Relaxed structures: I4/mmm Ba3In2O6(001) on I-43m Ca4Al6O13(100)

4 cells of Ba3In2O6(001) on 1 of Ca4Al6O13(100), with [100] along [001]; the film is strained by +4.8% and +4.8% in the plane and −3.2% along its normal. The learned potential PET-MAD placed the film on the substrate, for up to three pairs of terminations. DFT then relaxed up to 6 Å on each side of the interface, with the rest of the substrate held and the rest of the film rigid, and the same atoms of each slab alone.

The interface (30 Al, 36 Ba, 20 Ca, 24 In and 137 O atoms), relaxed in r2SCAN+rVV10:
247
Lattice="8.7841 0 0 0 8.7841 0 0 0 67.2" pbc="T T F"
Ca 3.032 1.887 7.331
O 0.798 2.04 7.255
Al 0.293 3.564 7.825
O 1.289 4.854 8.257
O 4.991 1.2 8.351
O 7.483 3.464 8.414
Ca 7.353 1.173 8.454
O 5.714 5.687 8.913
O 3.197 3.094 9.079
Al 6.621 4.373 9.634
Al 2.229 4.425 9.66
Al 4.478 2.107 9.771
Al 4.611 6.43 9.927
O 8.444 0.33 10.102
O 3.149 5.717 10.428
O 5.654 3.172 10.511
O 7.582 5.138 10.892
O 3.624 1.178 10.992
O 1.282 3.696 10.956
O 5.221 7.58 11.015
Ca 1.317 1.418 11.101
Ca 7.533 7.421 11.121
Al 0.001 4.402 11.914
Al 4.389 8.777 12.006
Ca 5.776 3.036 12.774
Ca 2.992 5.713 12.778
O 8.02 3.184 12.915
O 0.766 5.644 12.892
O 5.582 0.815 12.977
O 3.183 7.943 12.961
O 1.229 1.229 13.363
O 7.555 7.555 13.363
Al 2.196 0 14.15
Al 6.588 0 14.15
Al 0 2.196 14.15
O 4.392 4.392 14.15
Al 0 6.588 14.15
O 7.555 1.229 14.937
O 1.229 7.555 14.937
O 3.163 0.787 15.379
O 0.787 3.163 15.379
O 7.997 5.621 15.379
O 5.621 7.997 15.379
Ca 3.043 3.043 15.499
Ca 5.742 5.742 15.499
Al 4.392 0 16.346
Al 0 4.392 16.346
Ca 7.434 1.349 17.192
Ca 1.349 7.434 17.192
O 5.179 1.229 17.312
O 7.555 3.605 17.312
O 1.229 5.179 17.312
O 3.605 7.555 17.312
O 3.163 3.163 17.755
O 5.621 5.621 17.755
O 0 0 18.542
Al 4.392 2.196 18.542
Al 2.196 4.392 18.542
Al 6.588 4.392 18.542
Al 4.392 6.588 18.542
O 5.621 3.163 19.329
O 3.163 5.621 19.329
O 3.605 1.229 19.771
O 1.229 3.605 19.771
O 7.555 5.179 19.771
O 5.179 7.555 19.771
Ca 1.349 1.349 19.891
Ca 7.434 7.434 19.891
Al 4.392 0 20.738
Al 0 4.392 20.738
Ca 5.742 3.043 21.584
Ca 3.043 5.742 21.584
O 5.621 0.787 21.705
O 7.997 3.163 21.705
O 0.787 5.621 21.704
O 3.163 7.997 21.704
O 1.229 1.229 22.147
O 7.555 7.555 22.147
Al 2.196 0 22.934
Al 6.588 0 22.934
Al 0 2.196 22.934
O 4.392 4.392 22.934
Al 0 6.588 22.934
O 7.555 1.229 23.721
O 1.229 7.555 23.721
O 3.202 0.813 24.137
O 5.603 7.917 24.122
O 0.703 3.138 24.236
Ca 2.989 3.066 24.223
O 8.019 5.68 24.213
Ca 5.781 5.652 24.472
Al 4.386 8.719 25.095
Al 8.721 4.406 25.19
Ca 7.451 1.513 25.876
Ca 1.056 7.378 25.983
O 3.5 7.465 25.982
O 7.342 3.77 26.059
O 5.211 1.038 26.186
O 1.19 5.112 26.169
O 3.404 3.393 26.396
O 5.623 5.717 26.887
O 8.547 0.053 27.123
Al 4.115 6.421 27.17
Al 4.282 2.118 27.265
Al 2.246 4.35 27.338
Al 6.544 4.324 27.567
O 5.614 2.914 28.108
O 2.976 5.738 28.215
O 3.474 1.103 28.419
O 1.577 3.297 28.511
Ca 6.495 0.758 28.682
Ca 1.161 0.862 28.707
O 7.725 4.903 28.711
O 8.134 2.13 29.322
Al 0.09 3.732 29.314
Ba 3.623 2.529 30.608
O 0.95 8.353 30.603
O 5.75 0.066 30.655
O 0.629 4.407 30.858
O 5.092 4.604 30.86
Ba 2.893 6.454 30.933
Ba 7.434 6.43 30.976
Ba 7.41 2.192 31.67
In 0.923 8.698 32.639
In 5.199 8.74 32.668
In 0.903 4.348 32.911
In 5.21 4.534 32.882
O 3.016 8.671 33.006
O 5.176 2.056 33.099
O 0.877 6.443 33.119
O 0.842 2.257 33.209
O 3.096 4.426 33.184
O 5.279 6.712 33.181
O 7.651 8.769 33.189
O 7.311 4.405 33.259
Ba 3.059 2.149 34.831
Ba 3.048 6.605 34.92
Ba 7.475 6.621 34.894
Ba 7.454 2.161 35.037
O 0.865 2.186 36.676
O 5.257 2.186 36.676
O 3.056 4.382 36.678
O 7.448 4.382 36.678
O 0.865 6.578 36.676
O 5.257 6.578 36.676
O 3.056 8.774 36.678
O 7.448 8.774 36.678
In 0.861 4.383 37.018
In 5.253 4.383 37.018
In 0.861 8.775 37.018
In 5.253 8.775 37.018
Ba 3.057 2.187 38.704
Ba 7.449 2.187 38.704
Ba 3.057 6.579 38.704
Ba 7.449 6.579 38.704
O 0.861 4.382 39.072
O 5.253 4.382 39.072
O 0.861 8.774 39.072
O 5.253 8.774 39.072
O 3.056 2.185 41.194
O 7.448 2.185 41.194
O 3.056 6.577 41.194
O 7.448 6.577 41.194
Ba 0.861 4.382 41.561
Ba 5.253 4.382 41.561
Ba 0.861 8.774 41.561
Ba 5.253 8.774 41.561
In 3.057 2.186 43.248
In 7.449 2.186 43.248
In 3.057 6.578 43.248
In 7.449 6.578 43.248
O 0.861 2.187 43.589
O 5.253 2.187 43.589
O 3.061 4.381 43.587
O 7.453 4.381 43.587
O 0.861 6.579 43.589
O 5.253 6.579 43.589
O 3.061 8.773 43.587
O 7.453 8.773 43.587
Ba 0.862 4.382 45.346
Ba 5.254 4.382 45.346
Ba 0.862 8.774 45.346
Ba 5.254 8.774 45.346
O 0.86 2.186 47.107
O 5.252 2.186 47.107
O 3.061 4.382 47.104
O 7.453 4.382 47.104
O 0.86 6.578 47.107
O 5.252 6.578 47.107
O 3.061 8.774 47.104
O 7.453 8.774 47.104
In 3.057 2.187 47.447
In 7.449 2.187 47.447
In 3.057 6.579 47.447
In 7.449 6.579 47.447
Ba 0.861 4.383 49.133
Ba 5.253 4.383 49.133
Ba 0.861 8.775 49.133
Ba 5.253 8.775 49.133
O 3.057 2.186 49.5
O 7.449 2.186 49.5
O 3.057 6.578 49.5
O 7.449 6.578 49.5
O 0.86 4.381 51.622
O 5.252 4.381 51.622
O 0.86 8.773 51.622
O 5.252 8.773 51.622
Ba 3.057 2.186 51.989
Ba 7.449 2.186 51.989
Ba 3.057 6.578 51.989
Ba 7.449 6.578 51.989
In 0.861 4.382 53.676
In 5.253 4.382 53.676
In 0.861 8.774 53.676
In 5.253 8.774 53.676
O 0.865 2.185 54.016
O 5.257 2.185 54.016
O 3.057 4.383 54.017
O 7.449 4.383 54.017
O 0.865 6.577 54.016
O 5.257 6.577 54.016
O 3.057 8.775 54.017
O 7.449 8.775 54.017
Ba 3.057 2.186 55.777
Ba 7.449 2.186 55.777
Ba 3.057 6.578 55.777
Ba 7.449 6.578 55.777
O 0.861 2.187 57.546
O 5.253 2.187 57.546
O 3.055 4.381 57.547
O 7.447 4.381 57.547
O 0.861 6.579 57.546
O 5.253 6.579 57.546
O 3.055 8.773 57.547
O 7.447 8.773 57.547
In 0.863 4.386 57.9
In 5.255 4.386 57.9
In 0.863 8.777 57.9
In 5.255 8.777 57.9
Ba 3.061 2.184 59.564
Ba 7.453 2.184 59.564
Ba 3.061 6.576 59.564
Ba 7.453 6.576 59.564
O 0.848 4.391 59.931
O 5.24 4.391 59.931
O 0.848 8.783 59.931
O 5.24 8.783 59.931

The strained slab of I4/mmm Ba3In2O6(001) alone (36 Ba, 24 In and 72 O atoms), relaxed in r2SCAN+rVV10:
132
Lattice="8.7841 0 0 0 8.7841 0 0 0 43.2" pbc="T T F"
O 5.259 0.425 7.045
O 5.26 3.944 7.046
O 0.863 4.819 7.045
O 0.865 8.335 7.046
Ba 3.317 2.185 7.376
Ba 7.203 2.188 7.375
Ba 2.808 6.579 7.375
Ba 7.706 6.578 7.373
In 0.866 0.02 9.033
In 0.866 4.351 9.032
In 5.258 4.412 9.033
In 5.259 8.743 9.032
O 0.868 2.186 9.281
O 5.26 6.578 9.283
O 3.063 4.381 9.369
O 7.454 4.379 9.37
O 3.062 8.772 9.368
O 7.456 8.773 9.371
O 5.258 2.184 9.508
O 0.867 6.576 9.509
Ba 3.076 2.184 11.159
Ba 7.44 2.184 11.159
Ba 3.048 6.576 11.159
Ba 7.468 6.576 11.159
O 0.869 2.183 12.915
O 5.262 2.183 12.915
O 3.06 4.378 12.918
O 7.452 4.378 12.918
O 0.869 6.575 12.915
O 5.262 6.575 12.915
O 3.06 8.771 12.918
O 7.452 8.771 12.918
In 0.865 4.379 13.258
In 5.257 4.379 13.258
In 0.865 8.771 13.258
In 5.257 8.771 13.258
Ba 3.061 2.183 14.943
Ba 7.453 2.183 14.943
Ba 3.061 6.575 14.943
Ba 7.453 6.575 14.943
O 0.865 4.378 15.311
O 5.257 4.378 15.311
O 0.865 8.77 15.311
O 5.257 8.77 15.311
O 3.06 2.182 17.433
O 7.452 2.182 17.433
O 3.06 6.574 17.433
O 7.452 6.574 17.433
Ba 0.865 4.378 17.8
Ba 5.257 4.378 17.8
Ba 0.865 8.771 17.8
Ba 5.257 8.771 17.8
In 3.061 2.183 19.487
In 7.453 2.183 19.487
In 3.061 6.574 19.487
In 7.453 6.574 19.487
O 0.865 2.184 19.828
O 5.257 2.184 19.828
O 3.065 4.378 19.827
O 7.457 4.378 19.827
O 0.865 6.576 19.828
O 5.257 6.576 19.828
O 3.065 8.77 19.827
O 7.457 8.77 19.827
Ba 0.866 4.379 21.586
Ba 5.258 4.379 21.586
Ba 0.866 8.771 21.586
Ba 5.258 8.771 21.586
O 0.864 2.182 23.346
O 5.256 2.182 23.346
O 3.065 4.378 23.343
O 7.458 4.378 23.343
O 0.864 6.574 23.346
O 5.256 6.574 23.346
O 3.065 8.771 23.343
O 7.458 8.771 23.343
In 3.061 2.183 23.686
In 7.453 2.183 23.686
In 3.061 6.575 23.686
In 7.453 6.575 23.686
Ba 0.865 4.379 25.372
Ba 5.257 4.379 25.372
Ba 0.865 8.771 25.372
Ba 5.257 8.771 25.372
O 3.061 2.182 25.739
O 7.453 2.182 25.739
O 3.061 6.574 25.739
O 7.453 6.574 25.739
O 0.864 4.378 27.861
O 5.256 4.378 27.861
O 0.864 8.77 27.861
O 5.256 8.77 27.861
Ba 3.061 2.183 28.229
Ba 7.453 2.183 28.229
Ba 3.061 6.574 28.229
Ba 7.453 6.574 28.229
In 0.865 4.378 29.915
In 5.257 4.378 29.915
In 0.865 8.771 29.915
In 5.257 8.771 29.915
O 0.869 2.182 30.255
O 5.261 2.182 30.255
O 3.061 4.38 30.256
O 7.453 4.38 30.256
O 0.869 6.574 30.255
O 5.261 6.574 30.255
O 3.061 8.772 30.256
O 7.453 8.772 30.256
Ba 3.061 2.182 32.017
Ba 7.453 2.182 32.017
Ba 3.061 6.574 32.017
Ba 7.453 6.574 32.017
O 0.865 2.183 33.785
O 5.257 2.183 33.785
O 3.059 4.378 33.786
O 7.451 4.378 33.786
O 0.865 6.575 33.785
O 5.257 6.575 33.785
O 3.059 8.77 33.786
O 7.451 8.77 33.786
In 0.867 4.382 34.14
In 5.259 4.382 34.14
In 0.867 8.774 34.14
In 5.259 8.774 34.14
Ba 3.065 2.18 35.803
Ba 7.458 2.18 35.803
Ba 3.065 6.572 35.803
Ba 7.458 6.572 35.803
O 0.852 4.387 36.171
O 5.244 4.387 36.171
O 0.852 8.779 36.171
O 5.244 8.779 36.171
